Relaxed structures from a DFT study of the aqueous equilibrium [Ni(H2O)6]²⁺ + C4H5NO4²⁻ ⇌ [Ni(C4H5NO4)(H2O)3] + 3 H2O; ligand, in any protonation state: L-aspartate

They can include metastable forms and fragments. Learned potentials proposed many of the starting structures.

A dissolved species (4 C, 11 H, 1 N, 1 Ni and 7 O atoms, triplet), relaxed in B3LYP-D4 in a continuum of water:
24
pbc="F F F"
Ni -0.021 -0.801 -0.473
N -0.828 1.098 -0.479
C 0.232 1.91 0.148
C 0.191 1.768 1.676
C 0.346 0.37 2.285
O 0.269 -0.669 1.543
O 0.519 0.305 3.521
C 1.604 1.479 -0.411
O 1.686 0.285 -0.862
O 2.548 2.288 -0.371
H -1.711 1.202 0.027
H -1.001 1.413 -1.436
H 0.103 2.978 -0.086
H -0.776 2.158 2.038
H 0.963 2.414 2.119
O -0.33 -1.19 -2.541
O 1.065 -2.626 -0.438
O -1.862 -1.815 -0.142
H 0.303 -0.702 -3.092
H -1.205 -0.911 -2.857
H 1.163 -2.965 0.467
H 0.654 -3.35 -0.937
H -1.887 -2.715 -0.506
H -2.025 -1.924 0.809

A dissolved species (4 C, 13 H, 1 N, 1 Ni and 8 O atoms, triplet), relaxed in B3LYP-D4 in a continuum of water:
27
pbc="F F F"
Ni 0.028 0.95 -0.354
N -1.289 -0.633 -0.154
C -0.804 -1.799 0.613
C 0.572 -2.259 0.116
C 1.748 -1.351 0.475
O 1.575 -0.081 0.456
O 2.844 -1.876 0.762
C -0.833 -1.552 2.139
O -1.389 -0.496 2.571
O -0.338 -2.448 2.859
H -2.159 -0.293 0.261
H -1.532 -0.943 -1.099
H -1.5 -2.642 0.458
H 0.539 -2.342 -0.984
H 0.782 -3.265 0.497
O 0.525 0.36 -2.344
O -0.586 1.745 1.486
O 1.361 2.601 -0.545
O -1.491 2.147 -1.252
H 0.847 -0.554 -2.409
H 1.243 0.903 -2.708
H -0.925 0.941 1.981
H 0.163 2.079 2.003
H 1.274 3.1 -1.374
H 2.29 2.321 -0.513
H -1.651 2.978 -0.776
H -1.295 2.41 -2.166

A dissolved species (4 C, 15 H, 1 N, 1 Ni and 9 O atoms, triplet), relaxed in B3LYP-D4 in a continuum of water:
30
pbc="F F F"
Ni 0.833 -0.968 0.232
N -0.321 0.179 -1.111
C -0.877 1.529 -0.869
C -1.846 1.531 0.329
C -3.069 0.643 0.069
O -2.993 -0.584 0.406
O -4.07 1.155 -0.487
C 0.22 2.6 -0.676
O 1.393 2.233 -0.335
O -0.126 3.787 -0.85
H 0.246 0.214 -1.963
H -1.097 -0.446 -1.348
H -1.444 1.846 -1.759
H -1.323 1.192 1.233
H -2.188 2.563 0.485
O 2.5 -0.192 -0.812
O 0.705 -2.591 -1.122
O 2.054 -2.262 1.392
O -0.806 -1.632 1.305
O 1.236 0.483 1.696
H 2.651 -2.818 0.865
H 3.337 -0.288 -0.331
H -0.926 -2.593 1.272
H -0.202 -2.894 -1.289
H 0.504 0.635 2.313
H 2.63 -1.779 2.006
H -1.677 -1.224 0.972
H 1.073 -2.396 -2
H 1.312 1.303 1.148
H 2.271 0.772 -0.771

A dissolved species (4 C, 11 H, 1 N, 1 Ni and 7 O atoms, triplet), relaxed in B3LYP-D4 in a continuum of water:
24
pbc="F F F"
Ni 0.739 0.592 -0.251
N 0.137 -1.381 -0.216
C -1.33 -1.281 -0.347
C -1.972 -0.933 1.003
C -1.544 0.359 1.708
O -0.519 1.006 1.301
O -2.222 0.718 2.695
C -1.676 -0.22 -1.413
O -0.802 0.692 -1.615
O -2.776 -0.289 -1.991
H 0.39 -1.905 0.625
H 0.531 -1.893 -1.009
H -1.763 -2.236 -0.681
H -3.065 -0.905 0.886
H -1.764 -1.755 1.71
O 2.17 0.348 -1.809
O 1.105 2.678 -0.415
O 2.362 0.436 1.115
H 1.726 0.234 -2.665
H 2.725 -0.442 -1.71
H 0.657 3.161 0.298
H 2.041 2.919 -0.333
H 2.043 0.523 2.028
H 2.807 -0.427 1.088

A dissolved species with 12 outer waters (4 C, 35 H, 1 N, 1 Ni and 19 O atoms, triplet), relaxed in B3LYP-D4 in a continuum of water:
60
pbc="F F F"
Ni -0.177 1.123 -0.592
N -0.226 3.201 -0.454
C 0.922 3.519 0.419
C 0.544 3.367 1.898
C 0.083 1.988 2.349
O -0.156 1.085 1.488
O -0.05 1.791 3.586
C 2.108 2.602 0.064
O 1.846 1.567 -0.632
O 3.244 2.886 0.498
H -1.084 3.614 -0.083
H -0.087 3.601 -1.384
H 1.26 4.556 0.271
H -0.272 4.07 2.136
H 1.395 3.663 2.528
O -0.329 1.116 -2.69
O 0.385 -0.915 -0.541
O -2.234 0.653 -0.538
H 0.562 0.921 -3.064
H -0.933 0.379 -2.947
H 1.075 -0.995 0.176
H -0.308 -1.559 -0.276
H -2.421 0.075 -1.32
H -2.434 0.12 0.26
O -2.273 -0.77 -2.844
H -2.052 -1.717 -2.664
H -3.011 -0.766 -3.496
O -1.251 -2.948 0.521
H -0.418 -3.306 0.909
H -1.601 -2.278 1.156
O 4.398 0.433 1.116
H 4.062 1.318 0.832
H 4.969 0.139 0.39
O 1.636 -2.003 -2.74
H 0.959 -2.198 -3.406
H 1.132 -1.662 -1.962
O 2.352 0.659 -3.227
H 2.246 -0.314 -3.126
H 2.426 0.989 -2.307
O -4.348 -0.645 -4.668
H -4.064 -0.867 -5.568
H -5.064 -1.272 -4.479
O 1.23 -3.805 1.422
H 1.726 -2.955 1.37
H 1.641 -4.378 0.758
O -2.056 -0.766 1.933
H -2.407 -0.533 2.818
H -1.259 -0.184 1.862
O 1.091 -0.736 3.915
H 0.388 -1.394 4.024
H 0.619 0.128 3.869
O 2.195 -1.216 1.425
H 1.82 -0.977 2.308
H 3.001 -0.656 1.307
O -1.643 -3.339 -2.166
H -1.515 -3.231 -1.193
H -0.764 -3.569 -2.505
O -2.323 0.405 4.471
H -1.536 0.925 4.185
H -3.021 1.062 4.607
